Relaxed structures from a DFT study of the aqueous cleavage of the Si-Si bond of SiH(OH)-SiH2 in the ring SiH(OH)(SiH2)4 (a cluster model of amorphous silicon) by HF; 3 further explicit waters

They can include metastable forms and fragments. Learned potentials proposed many of the starting structures.

The reactants' complex (1 F, 17 H, 4 O and 5 Si atoms, singlet), relaxed in B3LYP-D4 in a continuum of water:
27
pbc="F F F"
O 0.972 -1.631 0.536
Si -0.568 -2.157 0.158
Si -2.176 -0.769 1.177
Si -1.964 1.244 -0.028
Si -1.263 0.614 -2.201
Si -0.933 -1.722 -2.125
F 1.82 2.141 2.239
O 2.563 -0.084 -1.05
O 2.056 2.35 -0.139
O 1.354 -0.463 2.89
H 2.317 -0.223 -1.977
H -0.719 -3.595 0.517
H -3.528 -1.345 0.931
H -1.995 -0.595 2.645
H -3.235 2.019 -0.065
H -0.921 2.101 0.599
H -2.28 0.985 -3.223
H 0.007 1.309 -2.544
H -2.188 -2.407 -2.543
H 0.174 -2.178 -3.01
H 1.487 0.493 2.705
H 1.117 -1.224 1.439
H 1.985 -0.694 -0.528
H 2.221 1.441 -0.532
H 1.907 2.234 1.211
H 1.225 2.662 -0.531
H 0.563 -0.506 3.449

The products' complex (1 F, 17 H, 4 O and 5 Si atoms, singlet), relaxed in B3LYP-D4 in a continuum of water:
27
pbc="F F F"
O 1.563 -0.092 -0.589
Si 1.845 -1.572 0.038
Si 0.136 -3.031 -0.633
Si -1.975 -2.01 -0.502
Si -2.381 -1.026 1.592
Si -1.055 0.877 1.967
F 3.259 -2.134 -0.565
O 0.507 3.544 -1.007
O -0.105 1.217 -2.346
O 2.439 2.181 0.355
H -1.122 1.793 0.802
H 2.077 -1.492 1.5
H 0.407 -3.471 -2.03
H 0.174 -4.227 0.25
H -3.018 -3.035 -0.784
H -2.071 -0.963 -1.555
H -3.815 -0.629 1.661
H -2.133 -2.026 2.667
H 0.358 0.492 2.202
H -1.548 1.603 3.169
H 1.973 0.744 -0.198
H 0.191 2.754 -1.513
H -0.212 3.745 -0.389
H 0.425 0.626 -1.763
H -1.02 0.912 -2.246
H 3.311 2.444 0.022
H 1.789 2.773 -0.107

An intermediate (1 F, 17 H, 4 O and 5 Si atoms, singlet), relaxed in B3LYP-D4 in a continuum of water:
27
pbc="F F F"
O 0.078 -2.122 -0.636
Si 0.441 -0.841 0.48
Si -0.605 1.257 0.355
Si -0.833 1.747 2.648
Si 1.165 0.938 3.603
Si 1.831 -0.969 2.373
F 1.791 -0.431 -0.638
O -0.422 -1.449 -3.047
O 1.473 0.268 -3.181
O -2.72 -0.272 -2.87
H -0.65 -2.677 -0.316
H -0.738 -1.291 1.41
H 0.107 2.375 -0.335
H -1.96 1.17 -0.274
H -2.008 1.03 3.218
H -1.022 3.197 2.944
H 2.2 1.995 3.399
H 1.057 0.716 5.074
H 1.542 -2.192 3.177
H 3.313 -0.918 2.191
H 0.294 -0.731 -3.22
H -0.227 -1.777 -2.086
H -1.324 -0.975 -3.013
H 1.176 1.188 -3.263
H 1.687 0.144 -2.224
H -2.953 0.268 -3.642
H -2.691 0.352 -2.124

An intermediate (1 F, 17 H, 4 O and 5 Si atoms, singlet), relaxed in B3LYP-D4 in a continuum of water:
27
pbc="F F F"
O -1.343 0.245 0.939
Si -0.66 1.743 0.894
Si 1.659 1.68 0.533
Si 2.697 0.174 2.009
Si 1.546 -1.878 1.959
Si 0.674 -2.211 -0.213
F -1.343 2.548 -0.369
O -0.596 1.469 -2.95
O -1.497 -0.833 -2.23
O -3.515 -0.23 -0.762
H -0.855 -0.495 0.48
H -1.142 2.47 2.087
H 1.861 1.241 -0.875
H 2.174 3.072 0.663
H 2.744 0.804 3.36
H 4.107 0.011 1.551
H 2.48 -2.909 2.514
H 0.457 -1.752 2.976
H 0.42 -3.704 -0.174
H 1.982 -2.184 -0.976
H -0.859 2.066 -2.226
H 0.375 1.476 -2.935
H -1.114 0.072 -2.533
H -4.089 -0.977 -0.527
H -0.828 -1.223 -1.541
H -2.98 -0.043 0.04
H -2.355 -0.632 -1.698
